Relaxed structures from a DFT study of CH adsorbed on Hf/N-terminated HfN(100)

They can include metastable forms and reference structures, such as a clean host or a free molecule. Learned potentials proposed many of the starting structures, and made any amorphous part.

A slab (CHHf40N40), relaxed in rev-vdW-DF2 with the first 40 atoms held:
82
Lattice="10.1277 0 0 0 10.1277 0 0 0 22.5" pbc="T T F"
N 0.01 0 6
Hf 5.074 0 6
N 3.048 1.013 6
Hf 8.112 1.013 6
Hf 1.023 2.026 6
N 6.087 2.026 6
Hf 4.061 3.038 6
N 9.125 3.038 6
N 2.035 4.051 6
Hf 7.099 4.051 6
Hf 0.01 5.064 6
N 5.074 5.064 6
Hf 3.048 6.077 6
N 8.112 6.077 6
N 1.023 7.089 6
Hf 6.087 7.089 6
N 4.061 8.102 6
Hf 9.125 8.102 6
Hf 2.035 9.115 6
N 7.099 9.115 6
Hf 0.01 0 8.265
N 5.074 0 8.265
Hf 3.048 1.013 8.265
N 8.112 1.013 8.265
N 1.023 2.026 8.265
Hf 6.087 2.026 8.265
N 4.061 3.038 8.265
Hf 9.125 3.038 8.265
Hf 2.035 4.051 8.265
N 7.099 4.051 8.265
N 0.01 5.064 8.265
Hf 5.074 5.064 8.265
N 3.048 6.077 8.265
Hf 8.112 6.077 8.265
Hf 1.023 7.089 8.265
N 6.087 7.089 8.265
Hf 4.061 8.102 8.265
N 9.125 8.102 8.265
N 2.035 9.115 8.265
Hf 7.099 9.115 8.265
Hf 8.118 0.991 10.536
Hf 1.019 2.02 10.53
Hf 4.06 3.043 10.532
Hf 7.096 4.048 10.535
N 2.034 4.054 10.546
Hf 0.007 5.061 10.519
N 5.07 5.07 10.545
Hf 3.053 6.08 10.524
Hf 6.09 7.092 10.52
Hf 9.125 8.111 10.512
Hf 2.034 9.12 10.517
Hf 5.077 10.121 10.528
N 0.013 -0.001 10.598
N 3.049 1.014 10.557
N 6.088 2.021 10.561
N 9.122 3.033 10.566
N 8.115 6.082 10.555
N 1.023 7.089 10.554
N 4.06 8.099 10.558
N 7.098 9.115 10.598
Hf 3.039 1.018 12.71
N 8.079 1.093 12.693
Hf 6.006 2.068 12.707
Hf 9.164 3.108 12.711
Hf 2.055 4.052 12.705
Hf 5.074 5.073 12.706
Hf 8.109 6.069 12.701
Hf 1.025 7.071 12.703
Hf 4.054 8.104 12.712
N 5.076 0.008 12.835
N 1.011 2.026 12.835
N 9.139 8.054 12.769
Hf 7.103 9.081 12.813
Hf 0.03 10.098 12.814
N 4.047 3.047 12.877
N 7.102 4.043 12.865
N 0.019 5.071 12.857
N 3.053 6.083 12.852
N 6.089 7.101 12.858
N 2.027 9.114 12.857
C 8.29 0.505 14.041
H 8.045 1.192 14.877

A slab (CHHf40N40), relaxed in rev-vdW-DF2 with the first 40 atoms held:
82
Lattice="10.1277 0 0 0 10.1277 0 0 0 22.5" pbc="T T F"
N 0.01 0 6
Hf 5.074 0 6
N 3.048 1.013 6
Hf 8.112 1.013 6
Hf 1.023 2.026 6
N 6.087 2.026 6
Hf 4.061 3.038 6
N 9.125 3.038 6
N 2.035 4.051 6
Hf 7.099 4.051 6
Hf 0.01 5.064 6
N 5.074 5.064 6
Hf 3.048 6.077 6
N 8.112 6.077 6
N 1.023 7.089 6
Hf 6.087 7.089 6
N 4.061 8.102 6
Hf 9.125 8.102 6
Hf 2.035 9.115 6
N 7.099 9.115 6
Hf 0.01 0 8.265
N 5.074 0 8.265
Hf 3.048 1.013 8.265
N 8.112 1.013 8.265
N 1.023 2.026 8.265
Hf 6.087 2.026 8.265
N 4.061 3.038 8.265
Hf 9.125 3.038 8.265
Hf 2.035 4.051 8.265
N 7.099 4.051 8.265
N 0.01 5.064 8.265
Hf 5.074 5.064 8.265
N 3.048 6.077 8.265
Hf 8.112 6.077 8.265
Hf 1.023 7.089 8.265
N 6.087 7.089 8.265
Hf 4.061 8.102 8.265
N 9.125 8.102 8.265
N 2.035 9.115 8.265
Hf 7.099 9.115 8.265
N 0.013 0.002 10.546
Hf 5.079 0.002 10.517
Hf 8.107 1.016 10.53
Hf 1.02 2.029 10.519
Hf 4.069 3.039 10.512
Hf 7.078 4.045 10.535
Hf 0.007 5.068 10.535
Hf 3.051 6.074 10.52
N 1.029 7.093 10.545
Hf 6.08 7.087 10.528
Hf 9.13 8.104 10.532
Hf 2.039 9.111 10.524
N 3.048 1.013 10.554
N 6.086 2.023 10.598
N 9.12 3.042 10.566
N 2.041 4.049 10.555
N 5.074 5.065 10.598
N 8.108 6.075 10.561
N 4.058 8.104 10.558
N 7.101 9.115 10.557
Hf 3.03 1.011 12.703
Hf 9.194 3 12.711
Hf 2.028 4.055 12.702
N 7.18 4.085 12.691
Hf 8.155 6.157 12.707
Hf 1.032 7.09 12.707
Hf 4.064 8.109 12.713
Hf 7.105 9.124 12.71
Hf 0.011 10.109 12.706
N 8.113 1.025 12.835
Hf 6.058 2.005 12.814
N 4.013 3.025 12.769
Hf 5.041 5.061 12.814
N 6.095 7.087 12.836
N 5.073 0.009 12.857
N 1.03 2.017 12.857
N 0.002 5.062 12.865
N 3.06 6.075 12.858
N 9.134 8.117 12.878
N 2.042 9.111 12.853
C 6.594 3.873 14.041
H 7.28 4.122 14.876

A slab (CHHf40N40), relaxed in rev-vdW-DF2 with the first 40 atoms held:
82
Lattice="10.1277 0 0 0 10.1277 0 0 0 22.5" pbc="T T F"
N 0.01 0 6
Hf 5.074 0 6
N 3.048 1.013 6
Hf 8.112 1.013 6
Hf 1.023 2.026 6
N 6.087 2.026 6
Hf 4.061 3.038 6
N 9.125 3.038 6
N 2.035 4.051 6
Hf 7.099 4.051 6
Hf 0.01 5.064 6
N 5.074 5.064 6
Hf 3.048 6.077 6
N 8.112 6.077 6
N 1.023 7.089 6
Hf 6.087 7.089 6
N 4.061 8.102 6
Hf 9.125 8.102 6
Hf 2.035 9.115 6
N 7.099 9.115 6
Hf 0.01 0 8.265
N 5.074 0 8.265
Hf 3.048 1.013 8.265
N 8.112 1.013 8.265
N 1.023 2.026 8.265
Hf 6.087 2.026 8.265
N 4.061 3.038 8.265
Hf 9.125 3.038 8.265
Hf 2.035 4.051 8.265
N 7.099 4.051 8.265
N 0.01 5.064 8.265
Hf 5.074 5.064 8.265
N 3.048 6.077 8.265
Hf 8.112 6.077 8.265
Hf 1.023 7.089 8.265
N 6.087 7.089 8.265
Hf 4.061 8.102 8.265
N 9.125 8.102 8.265
N 2.035 9.115 8.265
Hf 7.099 9.115 8.265
Hf 5.071 0.003 10.519
Hf 8.12 1.013 10.512
Hf 1.001 2.02 10.534
Hf 4.058 3.042 10.535
Hf 7.101 4.049 10.52
Hf 0.004 5.061 10.528
N 5.08 5.068 10.545
Hf 3.053 6.078 10.532
Hf 6.09 7.085 10.525
N 4.064 8.104 10.546
Hf 9.129 8.104 10.517
Hf 2.03 9.118 10.53
N 3.043 1.016 10.567
N 6.092 2.023 10.555
N 9.125 3.04 10.598
N 2.031 4.05 10.561
N 8.109 6.078 10.558
N 1.024 7.089 10.557
N 7.099 9.115 10.554
N 0.009 10.125 10.598
Hf 3.116 0.973 12.712
Hf 6.079 2.029 12.702
N 1.103 2.059 12.691
Hf 2.078 4.132 12.707
Hf 5.082 5.064 12.707
Hf 8.114 6.084 12.712
Hf 1.027 7.099 12.71
Hf 4.061 8.083 12.705
Hf 7.081 9.112 12.703
N 8.064 0.999 12.77
Hf 9.091 3.035 12.813
N 0.018 5.062 12.836
N 2.036 9.127 12.835
Hf 10.109 10.108 12.814
N 4.053 3.036 12.865
N 7.111 4.049 12.858
N 3.057 6.091 12.877
N 6.093 7.085 12.853
N 9.124 8.111 12.857
N 5.08 10.119 12.856
C 0.518 1.849 14.041
H 1.206 2.099 14.875
